Relaxed surfaces of Cd2SbAs3 (C2)

Miller indices refer to the conventional cell with roughly a = 9.4 Å, b = 8.1 Å, c = 4.8 Å, beta = 120.5°. A slab's termination, or an adsorbate's site, needn't be the most stable one. Unless it was free, the lattice is the bulk crystal's, which may come from another functional.

A (110) slab (18 As, 12 Cd and 6 Sb atoms), relaxed in r2SCAN+rVV10 with the first 14 atoms held:
36
Lattice="6.2223 0 0 -2.5701 8.8359 0 0 0 31.5782" pbc="T T F"
Cd -0.033 1.943 12.923
Cd 1.794 6.361 12.923
Sb 2.502 4.11 14.589
Sb -1.894 8.528 14.589
As -0.11 3.861 14.816
As 1.716 8.279 14.816
Cd 3.455 1.757 15.968
Cd -0.941 6.175 15.968
As 1.103 0.843 16.918
As 2.929 5.261 16.918
As -0.441 2.74 16.964
As 1.385 7.158 16.964
Cd 1.292 3.968 18.655
Cd 3.118 8.386 18.655
Cd 2.337 8.689 7.99
Sb 1.181 2.225 8.759
Sb 2.856 6.191 8.87
As 0.229 6.174 9.003
As 4.791 2.117 9.144
Cd -0.506 8.598 9.968
Cd 3.924 4.178 10.903
As 3.391 7.641 11.108
As 4.414 0.737 11.203
As 1.516 3.227 11.154
As 0.061 5.223 11.234
Sb 1.936 1.782 20.4
Sb 3.744 6.153 20.364
As 1.121 5.905 20.516
As 5.512 1.438 20.566
Cd 4.916 3.85 21.622
Cd 0.051 8.125 21.617
As 5.043 0.156 22.65
As 2.472 3.114 22.676
As 0.845 4.932 22.749
As 4.085 7.17 22.781
Cd 0.644 1.63 23.623

A (110) slab (9 As, 6 Cd and 3 Sb atoms), relaxed in r2SCAN+rVV10 with the first 6 atoms held:
18
Lattice="4.7805 0 0 -2.3768 5.7504 0 0 0 29.9122" pbc="T T F"
Sb 2.404 0.292 12.923
As 1.255 3.723 13.15
Cd -0.567 2.071 14.302
As 1.176 0.247 15.252
As 2.417 3.846 15.298
Cd 0.62 4.978 16.99
Sb 2.427 5.479 7.216
As -1.026 3.256 7.4
Cd 1.855 1.633 8.376
As 1.184 5.53 9.541
As 0.04 3.344 9.604
Cd -1.773 4.482 11.208
Sb -0.012 0.708 18.75
As -1.053 4.194 18.963
Cd 1.871 2.507 19.822
As 3.506 0.732 21.09
As 0.16 4.224 21.091
Cd -1.717 5.408 22.578

A (110) slab (9 As, 6 Cd and 3 Sb atoms), relaxed in r2SCAN+rVV10 with the first 6 atoms held:
18
Lattice="4.7805 0 0 -2.3768 5.7504 0 0 0 29.9122" pbc="T T F"
Sb 2.404 0.292 12.923
As 1.255 3.723 13.15
Cd -0.567 2.071 14.302
As 1.176 0.247 15.252
As 2.417 3.846 15.298
Cd 0.62 4.978 16.99
Sb 2.404 5.535 7.206
As -1.05 3.308 7.377
Cd 1.847 1.677 8.374
As 1.17 5.571 9.536
As 0.011 3.39 9.576
Cd -1.794 4.523 11.205
Sb 0 0.674 18.764
As -1.044 4.158 18.956
Cd 1.888 2.467 19.841
As 3.522 0.695 21.107
As 0.167 4.188 21.084
Cd -1.735 5.295 22.594
